Relaxed crystal structures

K8Sb3 (P-3m1), relaxed in r2SCAN:
{"group": "P-3m1", "cell": {"a": 5.987, "c": 14.594}, "sites": [["Sb", "1b", 0, 0, 0.5], ["Sb", "2d", "1/3", "2/3", 0.1803], ["K", "2d", "1/3", "2/3", 0.9343], ["K", "2c", 0, 0, 0.2234], ["K", "2d", "1/3", "2/3", 0.4218], ["K", "2d", "1/3", "2/3", 0.6781]]}

Ti3NbSb4 (P-3m1), relaxed in r2SCAN:
{"group": "P-3m1", "cell": {"a": 4.035, "c": 12.545}, "sites": [["Nb", "1a", 0, 0, 0], ["Ti", "2c", 0, 0, 0.2528], ["Ti", "1b", 0, 0, 0.5], ["Sb", "2d", "1/3", "2/3", 0.1291], ["Sb", "2d", "1/3", "2/3", 0.6239]]}

Ti2SbTe (P-3m1), relaxed in r2SCAN:
{"group": "P-3m1", "cell": {"a": 4.009, "c": 13.026}, "sites": [["Ti", "1a", 0, 0, 0], ["Ti", "2c", 0, 0, 0.2428], ["Ti", "1b", 0, 0, 0.5], ["Sb", "2d", "1/3", "2/3", 0.1201], ["Te", "2d", "1/3", "2/3", 0.6294]]}

ZrTi3Sb4 (P-3m1), relaxed in r2SCAN:
{"group": "P-3m1", "cell": {"a": 4.076, "c": 12.714}, "sites": [["Zr", "1a", 0, 0, 0], ["Ti", "2c", 0, 0, 0.2588], ["Ti", "1b", 0, 0, 0.5], ["Sb", "2d", "1/3", "2/3", 0.1377], ["Sb", "2d", "1/3", "2/3", 0.6208]]}

ZrTi3Sb2 (P-3m1), relaxed in r2SCAN:
{"group": "P-3m1", "cell": {"a": 4.785, "c": 5.809}, "sites": [["Zr", "1a", 0, 0, 0], ["Ti", "1b", 0, 0, 0.5], ["Sb", "2d", "1/3", "2/3", 0.2825], ["Ti", "2d", "1/3", "2/3", 0.7906]]}

Ti3Ru4Rh2Sb3 (P-3m1), relaxed in r2SCAN:
{"group": "P-3m1", "cell": {"a": 4.457, "c": 10.916}, "sites": [["Ti", "1a", 0, 0, 0], ["Ti", "2d", "1/3", "2/3", 0.6651], ["Sb", "1b", 0, 0, 0.5], ["Sb", "2d", "1/3", "2/3", 0.1656], ["Rh", "2c", 0, 0, 0.2503], ["Ru", "2d", "1/3", "2/3", 0.9141], ["Ru", "2d", "1/3", "2/3", 0.4157]]}

Ti5BiSb4 (P-3m1), relaxed in r2SCAN:
{"group": "P-3m1", "cell": {"a": 4.068, "c": 31.272}, "sites": [["Ti", "1a", 0, 0, 0], ["Ti", "2c", 0, 0, 0.0984], ["Ti", "2c", 0, 0, 0.204], ["Ti", "2c", 0, 0, 0.3021], ["Ti", "2c", 0, 0, 0.4012], ["Ti", "1b", 0, 0, 0.5], ["Sb", "2d", "1/3", "2/3", 0.0495], ["Bi", "2d", "1/3", "2/3", 0.8488], ["Sb", "2d", "1/3", "2/3", 0.2528], ["Sb", "2d", "1/3", "2/3", 0.6483], ["Sb", "2d", "1/3", "2/3", 0.4506]]}

Zr2Ti3Sb4Te (P-3m1), relaxed in r2SCAN:
{"group": "P-3m1", "cell": {"a": 4.024, "c": 33.173}, "sites": [["Ti", "1a", 0, 0, 0], ["Zr", "2c", 0, 0, 0.0993], ["Zr", "2c", 0, 0, 0.2112], ["Ti", "2c", 0, 0, 0.3119], ["Ti", "2c", 0, 0, 0.4055], ["Ti", "1b", 0, 0, 0.5], ["Sb", "2d", "1/3", "2/3", 0.0467], ["Te", "2d", "1/3", "2/3", 0.8446], ["Sb", "2d", "1/3", "2/3", 0.2644], ["Sb", "2d", "1/3", "2/3", 0.6413], ["Sb", "2d", "1/3", "2/3", 0.4528]]}
